Relaxed structures from a DFT study of an adlayer of CN on Ru(10-15)

They can include metastable forms and reference structures, such as a clean host or a free molecule. Learned potentials proposed many of the starting structures, and made any amorphous part.

A slab (C20N20Ru80), relaxed in rev-vdW-DF2 with the first 40 atoms held:
120
Lattice="12.5651 0 0 -1.1695 10.7792 0 0 0 25" pbc="T T F"
Ru 6.883 0.747 6
Ru 6.591 3.442 6
Ru 6.299 6.136 6
Ru 6.006 8.831 6
Ru 0.308 0.034 6.134
Ru 0.016 2.728 6.134
Ru -0.276 5.423 6.134
Ru -0.569 8.118 6.134
Ru 4.544 1.856 6.803
Ru 4.252 4.551 6.803
Ru 3.96 7.246 6.803
Ru 3.667 9.941 6.803
Ru 10.535 1.143 6.937
Ru 10.242 3.838 6.937
Ru 9.95 6.533 6.937
Ru 9.657 9.227 6.937
Ru 2.498 0.271 7.607
Ru 2.205 2.966 7.607
Ru 1.913 5.661 7.607
Ru 1.621 8.355 7.607
Ru 8.196 2.252 7.741
Ru 7.903 4.947 7.741
Ru 7.611 7.642 7.741
Ru 7.318 10.337 7.741
Ru 0.159 1.381 8.411
Ru -0.134 4.075 8.411
Ru -0.426 6.77 8.411
Ru -0.718 9.465 8.411
Ru 6.149 0.667 8.544
Ru 5.857 3.362 8.544
Ru 5.564 6.057 8.544
Ru 5.272 8.752 8.544
Ru 10.385 2.49 9.214
Ru 10.092 5.185 9.214
Ru 9.8 7.88 9.214
Ru 9.508 10.574 9.214
Ru 3.81 1.777 9.348
Ru 3.518 4.471 9.348
Ru 3.225 7.166 9.348
Ru 2.933 9.861 9.348
Ru 8.302 0.916 9.949
Ru 7.713 6.296 9.946
Ru 7.425 8.977 9.948
Ru 8.013 3.58 9.952
Ru 1.727 0.19 10.135
Ru 1.143 5.574 10.136
Ru 0.847 8.271 10.137
Ru 1.421 2.881 10.161
Ru 5.972 2.014 10.817
Ru 5.686 4.704 10.827
Ru 5.391 7.402 10.827
Ru 5.101 10.094 10.828
Ru 11.647 3.999 10.95
Ru 11.939 1.286 10.95
Ru 11.362 6.678 10.982
Ru 11.07 9.389 10.982
Ru 3.988 0.438 11.542
Ru 3.685 3.126 11.544
Ru 3.406 5.817 11.542
Ru 3.104 8.516 11.54
Ru 9.616 2.402 11.699
Ru 9.289 5.097 11.666
Ru 8.97 7.787 11.675
Ru 8.703 10.489 11.666
Ru 1.005 6.928 12.457
Ru 0.713 9.616 12.459
Ru 1.573 1.511 12.557
Ru 1.275 4.249 12.557
Ru 7.557 0.826 12.682
Ru 7.265 3.508 12.716
Ru 6.996 6.212 12.701
Ru 6.702 8.906 12.735
C 9.476 1.017 13.213
C 9.191 3.732 13.2
C 8.928 6.419 13.208
C 8.643 9.117 13.198
C 2.973 0.284 13.345
C 2.606 3.009 13.333
Ru 11.373 5.329 13.319
C 2.381 5.748 13.344
Ru 11.172 8.029 13.312
Ru 10.789 10.704 13.32
C 1.979 8.393 13.368
N 3.802 3.139 13.794
N 3.185 8.524 13.813
N 4.154 0.435 13.877
Ru 11.752 2.64 13.881
N 3.567 5.854 13.876
N 9.953 6.534 14.017
N 9.661 9.225 14.02
N 10.431 1.061 14.083
N 10.124 3.897 14.083
C 6.995 0.752 14.49
C 0.688 1.287 14.54
C 0.357 4.273 14.548
C 6.412 6.153 14.502
C 6.84 3.471 14.56
C 6.265 8.858 14.574
Ru 5.191 2.027 14.666
Ru 4.919 4.523 14.667
Ru 4.596 7.423 14.676
Ru 4.328 9.903 14.673
C -0.406 8.14 15.037
N 0.982 0.615 15.486
N 0.52 5.004 15.482
N 6.593 0.711 15.67
N 6 6.108 15.679
C 11.407 2.604 15.849
N 6.461 3.427 15.752
N 5.882 8.817 15.762
N 0.138 8.202 16.075
C 4.131 1.839 16.291
C 3.844 4.479 16.292
C 3.586 7.24 16.332
C 3.307 9.867 16.331
N 11.127 2.577 16.981
N 3.449 1.705 17.244
N 3.152 4.459 17.246
N 2.981 7.114 17.337
N 2.69 9.867 17.338

A slab (C20N20Ru80), relaxed in rev-vdW-DF2 with the first 40 atoms held:
120
Lattice="12.5651 0 0 -1.1695 10.7792 0 0 0 25" pbc="T T F"
Ru 6.883 0.747 6
Ru 6.591 3.442 6
Ru 6.299 6.136 6
Ru 6.006 8.831 6
Ru 0.308 0.034 6.134
Ru 0.016 2.728 6.134
Ru -0.276 5.423 6.134
Ru -0.569 8.118 6.134
Ru 4.544 1.856 6.803
Ru 4.252 4.551 6.803
Ru 3.96 7.246 6.803
Ru 3.667 9.941 6.803
Ru 10.535 1.143 6.937
Ru 10.242 3.838 6.937
Ru 9.95 6.533 6.937
Ru 9.657 9.227 6.937
Ru 2.498 0.271 7.607
Ru 2.205 2.966 7.607
Ru 1.913 5.661 7.607
Ru 1.621 8.355 7.607
Ru 8.196 2.252 7.741
Ru 7.903 4.947 7.741
Ru 7.611 7.642 7.741
Ru 7.318 10.337 7.741
Ru 0.159 1.381 8.411
Ru -0.134 4.075 8.411
Ru -0.426 6.77 8.411
Ru -0.718 9.465 8.411
Ru 6.149 0.667 8.544
Ru 5.857 3.362 8.544
Ru 5.564 6.057 8.544
Ru 5.272 8.752 8.544
Ru 10.385 2.49 9.214
Ru 10.092 5.185 9.214
Ru 9.8 7.88 9.214
Ru 9.508 10.574 9.214
Ru 3.81 1.777 9.348
Ru 3.518 4.471 9.348
Ru 3.225 7.166 9.348
Ru 2.933 9.861 9.348
Ru 7.436 8.977 9.946
Ru 8.309 0.906 9.95
Ru 8.01 3.598 9.953
Ru 7.721 6.292 9.956
Ru 1.444 2.888 10.13
Ru 1.722 0.177 10.164
Ru 1.142 5.58 10.161
Ru 0.851 8.268 10.196
Ru 5.978 2.023 10.815
Ru 5.683 4.71 10.813
Ru 5.402 7.377 10.787
Ru 11.348 6.664 10.946
Ru 5.134 10.11 10.86
Ru 11.938 1.285 10.975
Ru 11.654 4.004 10.978
Ru 11.05 9.394 10.95
Ru 3.994 0.459 11.541
Ru 3.701 3.13 11.548
Ru 3.424 5.821 11.539
Ru 3.16 8.517 11.526
Ru 9.595 2.42 11.647
Ru 9.286 5.107 11.662
Ru 9.04 7.79 11.709
Ru 8.718 10.468 11.662
Ru 1.584 1.575 12.562
Ru 1.336 4.198 12.574
Ru 1 6.896 12.585
Ru 6.679 8.877 12.628
Ru 0.69 9.606 12.584
Ru 7.586 0.831 12.666
Ru 7.219 3.511 12.71
Ru 6.916 6.213 12.734
C 9.498 1.049 13.139
C 9.134 3.707 13.165
C 8.84 6.372 13.206
C 8.57 9.134 13.221
C 2.91 0.36 13.295
C 2.391 5.674 13.31
C 2.133 8.376 13.257
Ru 11.665 2.64 13.372
C 2.763 3.007 13.405
Ru 11.295 5.318 13.454
Ru 4.455 10.127 13.518
Ru 10.729 10.69 13.461
N 4.097 0.471 13.792
N 3.553 5.831 13.846
N 3.289 8.485 13.833
N 10.463 1.175 14.022
N 3.917 3.114 13.988
N 10.137 3.786 14.011
Ru 10.866 7.993 13.974
N 9.677 6.317 14.197
N 9.348 9.382 14.224
C 0.7 1.413 14.397
C 0.404 4.155 14.393
C 6.045 8.917 14.441
C 6.694 3.476 14.545
C -0.105 6.9 14.479
C -0.354 9.389 14.495
C 7.38 0.887 14.614
Ru 5.328 1.764 14.621
C 6.528 6.217 14.598
Ru 4.926 4.748 14.746
Ru 4.605 7.261 14.702
N 0.994 6.821 14.978
N 0.707 9.675 14.999
N 5.439 9.123 15.492
N 0.509 1.278 15.57
N 0.161 4.225 15.562
N 6.305 3.381 15.727
N 7.262 0.935 15.803
N 6.176 6.216 15.799
C 10.593 7.951 15.959
C 4.4 1.322 16.288
C 3.811 4.495 16.343
C 3.613 7.409 16.39
N 10.409 7.919 17.111
N 3.791 0.965 17.224
N 3.054 4.268 17.207
N 3.015 7.601 17.378

A slab (C21N21Ru80), relaxed in rev-vdW-DF2 with the first 40 atoms held:
122
Lattice="12.5651 0 0 -1.1695 10.7792 0 0 0 25" pbc="T T F"
Ru 6.883 0.747 6
Ru 6.591 3.442 6
Ru 6.299 6.136 6
Ru 6.006 8.831 6
Ru 0.308 0.034 6.134
Ru 0.016 2.728 6.134
Ru -0.276 5.423 6.134
Ru -0.569 8.118 6.134
Ru 4.544 1.856 6.803
Ru 4.252 4.551 6.803
Ru 3.96 7.246 6.803
Ru 3.667 9.941 6.803
Ru 10.535 1.143 6.937
Ru 10.242 3.838 6.937
Ru 9.95 6.533 6.937
Ru 9.657 9.227 6.937
Ru 2.498 0.271 7.607
Ru 2.205 2.966 7.607
Ru 1.913 5.661 7.607
Ru 1.621 8.355 7.607
Ru 8.196 2.252 7.741
Ru 7.903 4.947 7.741
Ru 7.611 7.642 7.741
Ru 7.318 10.337 7.741
Ru 0.159 1.381 8.411
Ru -0.134 4.075 8.411
Ru -0.426 6.77 8.411
Ru -0.718 9.465 8.411
Ru 6.149 0.667 8.544
Ru 5.857 3.362 8.544
Ru 5.564 6.057 8.544
Ru 5.272 8.752 8.544
Ru 10.385 2.49 9.214
Ru 10.092 5.185 9.214
Ru 9.8 7.88 9.214
Ru 9.508 10.574 9.214
Ru 3.81 1.777 9.348
Ru 3.518 4.471 9.348
Ru 3.225 7.166 9.348
Ru 2.933 9.861 9.348
Ru 8.3 0.906 9.95
Ru 7.72 6.298 9.949
Ru 7.43 8.976 9.947
Ru 8.009 3.59 9.951
Ru 1.436 2.882 10.13
Ru 1.729 0.177 10.165
Ru 1.142 5.588 10.164
Ru 0.847 8.271 10.195
Ru 5.985 2.013 10.809
Ru 5.692 4.705 10.807
Ru 5.405 7.398 10.788
Ru 5.115 10.104 10.801
Ru 11.934 1.282 10.98
Ru 11.639 4.002 10.981
Ru 11.342 6.666 10.955
Ru 11.046 9.396 10.954
Ru 4.017 0.439 11.536
Ru 3.703 3.128 11.542
Ru 3.433 5.822 11.536
Ru 3.164 8.523 11.527
Ru 9.57 2.401 11.65
Ru 9.278 5.109 11.655
Ru 9.017 7.793 11.706
Ru 8.696 10.473 11.653
Ru 1.609 1.544 12.565
Ru 1.319 4.224 12.565
Ru 1.039 6.916 12.599
Ru 0.743 9.635 12.6
Ru 7.5 0.817 12.724
Ru 7.207 3.508 12.731
Ru 6.893 6.203 12.704
Ru 6.6 8.891 12.699
C 9.421 1.03 13.142
C 9.13 3.706 13.143
C 8.815 6.372 13.189
C 8.513 9.14 13.187
C 3.016 0.365 13.32
C 2.439 5.679 13.321
C 2.167 8.415 13.279
Ru 11.65 2.627 13.366
C 2.7 3.018 13.356
Ru 11.289 5.322 13.447
Ru 10.705 10.697 13.447
N 4.198 0.462 13.841
N 3.892 3.147 13.849
N 3.613 5.837 13.843
N 3.32 8.54 13.855
N 10.419 1.169 13.993
N 10.136 3.787 13.992
Ru 10.847 7.993 13.952
N 9.657 6.318 14.178
N 9.325 9.373 14.175
C 0.699 1.404 14.388
C 0.4 4.168 14.387
C -0.112 6.91 14.463
C -0.382 9.395 14.464
C 7.165 0.777 14.611
C 6.869 3.473 14.621
C 6.566 6.164 14.595
C 6.273 8.86 14.587
Ru 5.268 1.941 14.656
Ru 4.974 4.621 14.656
Ru 4.673 7.317 14.666
Ru 4.38 10.024 14.666
N 0.986 6.854 14.971
N 0.677 9.685 14.972
N 0.497 1.297 15.561
N 0.181 4.228 15.561
N 6.841 0.744 15.795
N 6.535 3.436 15.805
N 6.259 6.13 15.785
N 5.975 8.826 15.778
C 10.566 7.964 15.936
C 4.188 1.805 16.268
C 3.894 4.523 16.27
C 3.733 7.227 16.361
C 3.441 9.91 16.359
N 10.38 7.946 17.088
N 3.47 1.703 17.198
N 3.171 4.471 17.201
N 3.184 7.191 17.408
N 2.896 9.824 17.405

A slab (C21N21Ru80), relaxed in rev-vdW-DF2 with the first 40 atoms held:
122
Lattice="12.5651 0 0 -1.1695 10.7792 0 0 0 25" pbc="T T F"
Ru 6.883 0.747 6
Ru 6.591 3.442 6
Ru 6.299 6.136 6
Ru 6.006 8.831 6
Ru 0.308 0.034 6.134
Ru 0.016 2.728 6.134
Ru -0.276 5.423 6.134
Ru -0.569 8.118 6.134
Ru 4.544 1.856 6.803
Ru 4.252 4.551 6.803
Ru 3.96 7.246 6.803
Ru 3.667 9.941 6.803
Ru 10.535 1.143 6.937
Ru 10.242 3.838 6.937
Ru 9.95 6.533 6.937
Ru 9.657 9.227 6.937
Ru 2.498 0.271 7.607
Ru 2.205 2.966 7.607
Ru 1.913 5.661 7.607
Ru 1.621 8.355 7.607
Ru 8.196 2.252 7.741
Ru 7.903 4.947 7.741
Ru 7.611 7.642 7.741
Ru 7.318 10.337 7.741
Ru 0.159 1.381 8.411
Ru -0.134 4.075 8.411
Ru -0.426 6.77 8.411
Ru -0.718 9.465 8.411
Ru 6.149 0.667 8.544
Ru 5.857 3.362 8.544
Ru 5.564 6.057 8.544
Ru 5.272 8.752 8.544
Ru 10.385 2.49 9.214
Ru 10.092 5.185 9.214
Ru 9.8 7.88 9.214
Ru 9.508 10.574 9.214
Ru 3.81 1.777 9.348
Ru 3.518 4.471 9.348
Ru 3.225 7.166 9.348
Ru 2.933 9.861 9.348
Ru 8.305 0.905 9.957
Ru 8.016 3.591 9.951
Ru 7.717 6.292 9.957
Ru 7.429 8.983 9.952
Ru 1.728 0.188 10.133
Ru 1.144 5.575 10.133
Ru 0.857 8.273 10.138
Ru 1.428 2.882 10.156
Ru 5.975 2.008 10.815
Ru 5.69 4.712 10.816
Ru 5.393 7.394 10.813
Ru 5.102 10.104 10.816
Ru 11.947 1.289 10.941
Ru 11.653 3.996 10.943
Ru 11.356 6.689 10.977
Ru 11.065 9.375 10.977
Ru 3.997 0.432 11.535
Ru 3.704 3.129 11.548
Ru 3.413 5.824 11.536
Ru 3.126 8.518 11.544
Ru 9.574 2.406 11.654
Ru 9.295 5.087 11.671
Ru 8.991 7.794 11.67
Ru 8.71 10.493 11.671
Ru 1.593 1.548 12.591
Ru 1.301 4.215 12.597
Ru 1.02 6.94 12.555
Ru 0.732 9.606 12.553
Ru 7.552 0.826 12.738
Ru 7.256 3.508 12.7
Ru 6.959 6.209 12.737
Ru 6.667 8.905 12.707
C 9.48 1.006 13.192
C 9.163 3.748 13.205
C 8.892 6.408 13.18
C 8.59 9.12 13.193
C 2.949 0.318 13.321
C 2.364 5.708 13.32
C 2.727 3.02 13.369
Ru 11.394 5.32 13.358
Ru 11.056 8.013 13.395
C 2.147 8.411 13.357
Ru 10.814 10.712 13.357
N 4.139 0.447 13.799
N 3.553 5.837 13.803
N 3.909 3.149 13.897
N 3.325 8.538 13.892
N 10.487 1.177 13.984
N 10.185 3.798 13.99
N 9.863 6.506 14.054
N 9.564 9.231 14.059
C 0.801 1.423 14.435
C 0.136 6.835 14.391
C -0.149 9.514 14.394
C 6.726 3.452 14.522
C 0.53 4.166 14.452
C 6.149 8.847 14.529
C 7.166 0.78 14.591
C 6.585 6.167 14.59
Ru 5.251 1.824 14.689
Ru 11.525 2.624 14.73
Ru 4.938 4.731 14.689
Ru 4.667 7.215 14.689
Ru 4.353 10.119 14.686
N 0.635 1.405 15.63
N 0.373 4.145 15.646
N -0.033 6.813 15.573
N -0.299 9.499 15.577
N 6.331 3.412 15.705
N 5.743 8.801 15.708
N 6.793 0.733 15.785
N 6.209 6.126 15.784
C 4.156 1.778 16.305
C 3.868 4.54 16.311
C 3.562 7.167 16.299
C 3.262 9.93 16.295
C 10.663 2.534 16.472
N 3.452 1.764 17.25
N 2.848 7.15 17.235
N 2.554 9.792 17.227
N 3.185 4.405 17.263
N 10.027 2.469 17.453

A slab (C21N21Ru80), relaxed in rev-vdW-DF2 with the first 40 atoms held:
122
Lattice="12.5651 0 0 -1.1695 10.7792 0 0 0 25" pbc="T T F"
Ru 6.883 0.747 6
Ru 6.591 3.442 6
Ru 6.299 6.136 6
Ru 6.006 8.831 6
Ru 0.308 0.034 6.134
Ru 0.016 2.728 6.134
Ru -0.276 5.423 6.134
Ru -0.569 8.118 6.134
Ru 4.544 1.856 6.803
Ru 4.252 4.551 6.803
Ru 3.96 7.246 6.803
Ru 3.667 9.941 6.803
Ru 10.535 1.143 6.937
Ru 10.242 3.838 6.937
Ru 9.95 6.533 6.937
Ru 9.657 9.227 6.937
Ru 2.498 0.271 7.607
Ru 2.205 2.966 7.607
Ru 1.913 5.661 7.607
Ru 1.621 8.355 7.607
Ru 8.196 2.252 7.741
Ru 7.903 4.947 7.741
Ru 7.611 7.642 7.741
Ru 7.318 10.337 7.741
Ru 0.159 1.381 8.411
Ru -0.134 4.075 8.411
Ru -0.426 6.77 8.411
Ru -0.718 9.465 8.411
Ru 6.149 0.667 8.544
Ru 5.857 3.362 8.544
Ru 5.564 6.057 8.544
Ru 5.272 8.752 8.544
Ru 10.385 2.49 9.214
Ru 10.092 5.185 9.214
Ru 9.8 7.88 9.214
Ru 9.508 10.574 9.214
Ru 3.81 1.777 9.348
Ru 3.518 4.471 9.348
Ru 3.225 7.166 9.348
Ru 2.933 9.861 9.348
Ru 8.297 0.901 9.95
Ru 8.004 3.592 9.953
Ru 7.721 6.302 9.951
Ru 7.428 8.974 9.955
Ru 1.724 0.182 10.149
Ru 1.436 2.881 10.126
Ru 1.139 5.582 10.148
Ru 0.839 8.27 10.161
Ru 5.979 2.012 10.81
Ru 5.686 4.705 10.811
Ru 5.389 7.401 10.799
Ru 5.099 10.097 10.807
Ru 11.933 1.294 10.981
Ru 11.642 3.989 10.982
Ru 11.358 6.667 10.97
Ru 11.062 9.398 10.97
Ru 3.997 0.431 11.545
Ru 3.7 3.128 11.543
Ru 3.411 5.825 11.545
Ru 3.127 8.518 11.54
Ru 9.572 2.399 11.656
Ru 9.283 5.11 11.658
Ru 9.021 7.791 11.696
Ru 8.7 10.477 11.656
Ru 1.031 6.923 12.52
Ru 0.738 9.624 12.52
Ru 1.6 1.513 12.555
Ru 1.304 4.251 12.554
Ru 7.52 0.816 12.703
Ru 7.227 3.51 12.741
Ru 6.926 6.209 12.688
Ru 6.61 8.893 12.742
C 9.438 1.021 13.157
C 9.151 3.717 13.152
C 8.837 6.397 13.187
C 8.53 9.119 13.175
C 2.634 3.01 13.326
N 2.097 8.405 13.328
C 3.016 0.338 13.356
Ru 11.65 2.625 13.384
Ru 11.333 5.335 13.417
C 2.433 5.703 13.357
Ru 10.749 10.689 13.417
N 3.818 3.139 13.822
N 4.176 0.438 13.928
N 3.587 5.853 13.93
Ru 11.066 8.016 13.863
N 10.437 1.141 14.005
N 10.152 3.815 14.002
C 3.207 8.526 13.956
N 9.772 6.407 14.09
N 9.455 9.307 14.073
C 0.678 1.418 14.376
C 0.384 4.146 14.376
C 7.032 0.781 14.534
C 6.447 6.131 14.522
C 6.847 3.468 14.594
C 0.077 6.89 14.565
C 6.265 8.859 14.602
C -0.199 9.448 14.566
Ru 5.205 2.033 14.704
Ru 4.935 4.517 14.703
Ru 4.628 7.426 14.753
Ru 4.358 9.905 14.755
N 0.84 6.708 15.463
N 0.514 9.79 15.457
N 0.512 1.417 15.562
N 0.222 4.112 15.562
N 6.659 0.759 15.716
N 6.088 6.073 15.708
N 6.473 3.427 15.789
C 10.67 7.982 15.83
N 5.93 8.821 15.807
C 4.124 1.829 16.317
C 3.843 4.486 16.321
C 3.737 7.25 16.478
C 3.447 9.886 16.478
N 10.363 7.957 16.955
N 3.417 1.671 17.246
N 3.127 4.491 17.256
N 3.266 7.167 17.557
N 2.968 9.866 17.557

A slab (C21N21Ru80), relaxed in rev-vdW-DF2 with the first 40 atoms held:
122
Lattice="12.5651 0 0 -1.1695 10.7792 0 0 0 25" pbc="T T F"
Ru 6.883 0.747 6
Ru 6.591 3.442 6
Ru 6.299 6.136 6
Ru 6.006 8.831 6
Ru 0.308 0.034 6.134
Ru 0.016 2.728 6.134
Ru -0.276 5.423 6.134
Ru -0.569 8.118 6.134
Ru 4.544 1.856 6.803
Ru 4.252 4.551 6.803
Ru 3.96 7.246 6.803
Ru 3.667 9.941 6.803
Ru 10.535 1.143 6.937
Ru 10.242 3.838 6.937
Ru 9.95 6.533 6.937
Ru 9.657 9.227 6.937
Ru 2.498 0.271 7.607
Ru 2.205 2.966 7.607
Ru 1.913 5.661 7.607
Ru 1.621 8.355 7.607
Ru 8.196 2.252 7.741
Ru 7.903 4.947 7.741
Ru 7.611 7.642 7.741
Ru 7.318 10.337 7.741
Ru 0.159 1.381 8.411
Ru -0.134 4.075 8.411
Ru -0.426 6.77 8.411
Ru -0.718 9.465 8.411
Ru 6.149 0.667 8.544
Ru 5.857 3.362 8.544
Ru 5.564 6.057 8.544
Ru 5.272 8.752 8.544
Ru 10.385 2.49 9.214
Ru 10.092 5.185 9.214
Ru 9.8 7.88 9.214
Ru 9.508 10.574 9.214
Ru 3.81 1.777 9.348
Ru 3.518 4.471 9.348
Ru 3.225 7.166 9.348
Ru 2.933 9.861 9.348
Ru 7.432 8.976 9.944
Ru 8.302 0.908 9.952
Ru 8.013 3.594 9.952
Ru 7.725 6.299 9.96
Ru 1.442 2.882 10.14
Ru 1.139 5.581 10.132
Ru 1.728 0.182 10.163
Ru 0.84 8.286 10.185
Ru 5.98 2.009 10.809
Ru 5.687 4.716 10.815
Ru 5.387 7.387 10.809
Ru 5.11 10.108 10.805
Ru 11.355 6.675 10.947
Ru 11.939 1.293 10.986
Ru 11.653 3.983 10.979
Ru 11.074 9.386 10.96
Ru 4.019 0.439 11.526
Ru 3.708 3.131 11.544
Ru 3.406 5.818 11.534
Ru 3.137 8.518 11.544
Ru 9.574 2.408 11.666
Ru 9.296 5.105 11.672
Ru 8.992 7.793 11.659
Ru 8.697 10.483 11.653
Ru 1.607 1.552 12.57
Ru 1.31 4.217 12.567
Ru 1.012 6.937 12.589
Ru 7.535 0.824 12.723
Ru 7.25 3.517 12.713
Ru 6.982 6.213 12.733
Ru 6.61 8.889 12.686
Ru 0.727 9.609 12.667
C 9.467 1.021 13.167
C 9.174 3.729 13.191
C 8.919 6.395 13.219
C 8.491 9.146 13.165
C 2.99 0.348 13.286
C 2.363 5.71 13.332
C 2.176 8.383 13.35
Ru 11.637 2.605 13.385
C 2.734 3.019 13.364
Ru 11.399 5.288 13.365
Ru 10.772 10.667 13.36
N 4.195 0.459 13.746
N 3.565 5.836 13.786
N 3.921 3.151 13.882
N 3.357 8.538 13.874
N 9.89 6.54 14.045
N 9.505 9.217 13.954
N 10.427 1.116 14.052
N 10.149 3.821 14.059
C 0.705 1.38 14.384
C 0.459 4.112 14.419
C 0.105 6.823 14.383
C 6.743 3.462 14.542
C 6.144 8.84 14.524
C 7.186 0.781 14.58
C 6.59 6.166 14.589
Ru 5.276 1.832 14.675
Ru 4.947 4.728 14.679
Ru 4.684 7.214 14.675
Ru 10.913 8.166 14.705
Ru 4.376 10.124 14.69
C -0.185 9.422 14.896
N 0.959 9.762 15.004
N 0.44 1.266 15.543
N 0.325 4.089 15.602
N -0.12 6.822 15.573
N 6.333 3.417 15.721
N 5.768 8.795 15.711
N 6.82 0.744 15.776
N 6.216 6.121 15.783
C 4.113 1.759 16.246
C 3.518 7.178 16.245
C 3.858 4.544 16.291
C 3.457 9.958 16.407
C 10.254 8.376 16.519
N 3.333 1.728 17.128
N 2.725 7.18 17.116
N 3.163 4.412 17.232
N 2.992 9.851 17.485
N 9.77 8.507 17.578

A slab (C24N24Ru80), relaxed in rev-vdW-DF2 with the first 40 atoms held:
128
Lattice="12.5651 0 0 -1.1695 10.7792 0 0 0 25" pbc="T T F"
Ru 6.883 0.747 6
Ru 6.591 3.442 6
Ru 6.299 6.136 6
Ru 6.006 8.831 6
Ru 0.308 0.034 6.134
Ru 0.016 2.728 6.134
Ru -0.276 5.423 6.134
Ru -0.569 8.118 6.134
Ru 4.544 1.856 6.803
Ru 4.252 4.551 6.803
Ru 3.96 7.246 6.803
Ru 3.667 9.941 6.803
Ru 10.535 1.143 6.937
Ru 10.242 3.838 6.937
Ru 9.95 6.533 6.937
Ru 9.657 9.227 6.937
Ru 2.498 0.271 7.607
Ru 2.205 2.966 7.607
Ru 1.913 5.661 7.607
Ru 1.621 8.355 7.607
Ru 8.196 2.252 7.741
Ru 7.903 4.947 7.741
Ru 7.611 7.642 7.741
Ru 7.318 10.337 7.741
Ru 0.159 1.381 8.411
Ru -0.134 4.075 8.411
Ru -0.426 6.77 8.411
Ru -0.718 9.465 8.411
Ru 6.149 0.667 8.544
Ru 5.857 3.362 8.544
Ru 5.564 6.057 8.544
Ru 5.272 8.752 8.544
Ru 10.385 2.49 9.214
Ru 10.092 5.185 9.214
Ru 9.8 7.88 9.214
Ru 9.508 10.574 9.214
Ru 3.81 1.777 9.348
Ru 3.518 4.471 9.348
Ru 3.225 7.166 9.348
Ru 2.933 9.861 9.348
Ru 8.328 0.903 9.976
Ru 8.034 3.598 9.976
Ru 7.743 6.293 9.977
Ru 7.45 8.987 9.976
Ru 1.718 0.187 10.172
Ru 1.426 2.881 10.171
Ru 1.134 5.577 10.172
Ru 0.841 8.271 10.172
Ru 12 1.302 10.912
Ru 5.963 2.011 10.863
Ru 11.708 3.996 10.913
Ru 5.671 4.706 10.863
Ru 11.415 6.691 10.912
Ru 5.379 7.4 10.863
Ru 11.123 9.386 10.914
Ru 5.087 10.095 10.863
Ru 3.974 0.431 11.512
Ru 3.682 3.126 11.512
Ru 3.389 5.821 11.512
Ru 3.097 8.516 11.512
Ru 9.623 2.41 11.658
Ru 9.331 5.098 11.658
Ru 9.038 7.8 11.658
Ru 8.747 10.487 11.658
Ru 7.534 0.818 12.586
Ru 1.616 1.539 12.623
Ru 7.243 3.513 12.585
Ru 1.322 4.234 12.629
Ru 6.949 6.208 12.586
Ru 1.031 6.929 12.622
Ru 6.658 8.903 12.585
Ru 0.737 9.623 12.628
N 9.475 1.027 13.173
N 9.18 3.721 13.183
N 8.889 6.416 13.174
N 8.595 9.111 13.183
C 3.021 0.328 13.321
C 2.728 3.022 13.32
C 2.436 5.719 13.321
C 2.144 8.411 13.321
C 10.69 1.159 13.574
C 10.395 3.853 13.579
C 10.105 6.548 13.572
C 9.81 9.244 13.578
N 4.251 0.462 13.708
N 3.958 3.156 13.708
N 3.666 5.852 13.708
N 3.374 8.546 13.708
Ru 11.932 2.655 13.925
Ru 11.64 5.353 13.922
Ru 11.348 8.045 13.92
Ru 11.055 10.743 13.924
Ru 5.499 1.96 14.075
Ru 5.206 4.655 14.074
Ru 4.914 7.35 14.075
Ru 4.621 10.045 14.075
C 1.102 1.483 14.734
C 0.821 4.18 14.729
C 0.512 6.873 14.736
C 0.233 9.567 14.73
C 7.212 0.783 14.777
C 6.916 3.478 14.78
C 6.627 6.172 14.778
C 6.332 8.867 14.781
N 7.982 0.867 15.679
N 7.686 3.561 15.682
N 7.397 6.256 15.679
N 7.102 8.951 15.682
N 1.668 1.544 15.776
C 11.254 2.583 15.765
N 1.36 4.237 15.785
C 10.961 5.277 15.762
N 1.085 6.933 15.773
C 10.666 7.973 15.76
N 0.777 9.627 15.783
C 10.378 10.668 15.764
C 4.988 1.904 15.958
C 4.692 4.6 15.956
C 4.405 7.295 15.958
C 4.108 9.989 15.956
N 10.839 2.538 16.869
N 10.547 5.231 16.866
N 10.248 7.928 16.862
N 9.963 10.625 16.868
N 4.665 1.869 17.09
N 4.362 4.564 17.087
N 4.083 7.261 17.091
N 3.781 9.953 17.088
